Relaxed structures from a DFT study of these cases:
- bulk wurtzite GaN; stress-free
- bulk CsCl-type RhAl; stress-free
- a shorted capacitor of wurtzite GaN (0001) between RhAl(110) electrodes; 8 cation planes thick, CsCl-type RhAl strained to fit the film, abrupt single-domain model

They can include metastable forms, forms that only their symmetry keeps from distorting, and reference structures, such as a clean host or a free molecule. Many lattices were held, and may come from another functional. Learned potentials proposed many of the starting structures, and made any amorphous part.

A periodic stack of film and electrode (20 Al, 40 Ga, 40 N and 20 Rh atoms), relaxed in r2SCAN+rVV10 with its third lattice vector free:
120
Lattice="0 5.5101 0 -7.9532 2.7551 0 3.5109 1.1624 32.3145" pbc="T T T"
Ga -0.005 5.503 0.171
N -4.798 2.809 1.942
N -1.609 2.8 1.915
N -6.359 5.555 1.916
N -3.171 5.564 1.941
N -0.008 5.555 2.059
Ga -1.613 0.983 2.619
Ga -6.357 3.738 2.622
Ga -3.191 3.723 2.576
Ga -0.008 3.689 2.599
Ga -4.777 6.478 2.576
N -3.191 3.719 4.526
N -0.01 3.707 4.542
N -4.783 6.475 4.525
N -1.607 0.969 4.554
N -6.368 3.725 4.556
Ga -4.777 2.799 5.183
Ga -1.605 2.802 5.192
Ga -6.368 5.56 5.193
Ga -3.198 5.553 5.182
Ga -0.011 5.553 5.18
N -4.781 2.8 7.127
N -1.603 2.804 7.132
N -6.372 5.56 7.133
N -3.195 5.556 7.125
N -0.011 5.556 7.125
Ga -6.373 3.719 7.772
Ga -3.193 3.721 7.776
Ga -0.011 3.721 7.777
Ga -4.782 6.476 7.779
Ga -1.603 6.474 7.771
N -6.376 3.723 9.716
N -3.195 3.725 9.718
N -0.013 3.723 9.72
N -4.784 6.478 9.722
N -1.606 6.479 9.716
Ga -4.784 2.807 10.364
Ga -1.606 2.806 10.366
Ga -6.376 5.559 10.369
Ga -3.194 5.56 10.371
Ga -0.015 5.563 10.362
N -4.78 2.812 12.307
N -1.604 2.808 12.311
N -6.373 5.562 12.315
N -3.191 5.563 12.315
N -0.013 5.566 12.306
Ga -6.373 3.719 12.958
Ga -3.192 3.727 12.967
Ga -0.015 3.732 12.953
Ga -4.78 6.488 12.956
Ga -1.601 6.482 12.964
N 1.578 0.958 14.903
N -3.19 3.727 14.914
N -0.014 3.74 14.897
N -4.781 6.495 14.899
N -1.606 6.485 14.912
Ga 1.579 2.804 15.505
Ga -4.779 2.818 15.577
Ga -1.591 2.812 15.559
Ga -3.202 5.566 15.555
Ga -0.02 5.572 15.575
N 1.583 2.782 17.424
N -1.555 2.82 17.506
N -3.235 5.568 17.499
N -0.039 5.585 17.536
N -4.762 8.341 17.538
Ga 0.066 3.737 18.146
Ga -4.846 6.491 18.129
Ga 1.573 0.987 18.247
Ga -3.126 3.741 18.233
Ga -1.674 6.501 18.221
Al -0.473 2.436 20.646
Rh 1.516 3.825 20.573
Al -0.471 5.22 20.596
Al -4.45 7.979 20.575
Rh -2.466 3.829 20.713
Al -4.446 5.19 20.66
Rh -2.453 6.587 20.693
Rh 1.519 1.074 20.752
Al 1.518 2.465 22.81
Al -2.46 5.21 22.817
Al 1.516 5.187 22.789
Al -2.459 7.957 22.814
Rh -0.473 3.829 22.895
Rh -4.448 6.588 22.89
Rh -0.463 6.582 22.946
Rh -4.453 3.824 22.951
Rh -2.452 3.822 25.033
Rh 1.514 3.829 25.026
Rh -2.461 6.584 25.038
Rh 1.514 6.577 25.04
Al -0.469 2.448 25.117
Al -4.448 5.203 25.104
Al -0.472 5.203 25.118
Al -4.448 7.958 25.124
Al 1.519 2.444 27.19
Al -2.465 5.199 27.195
Al 1.519 5.216 27.245
Rh -4.45 6.579 27.241
Rh -4.449 3.826 27.253
Rh -0.48 3.825 27.272
Rh -0.468 6.58 27.28
Al -2.464 7.971 27.251
Rh 1.551 3.8 29.238
Rh -2.502 6.555 29.247
Rh -2.484 3.904 29.332
Rh 1.538 6.657 29.329
Al -0.587 2.421 29.763
Al -0.359 5.174 29.765
Al -4.451 7.928 29.796
Al -4.453 5.188 30.104
N 2.034 2.109 31.632
N -2.978 4.864 31.634
N 0.234 4.902 31.649
N -1.179 7.656 31.647
N -4.448 7.662 31.722
Ga -1.338 3.973 32.306
Ga 1.872 3.975 32.254
Ga -2.814 6.729 32.257
Ga 0.394 6.728 32.303
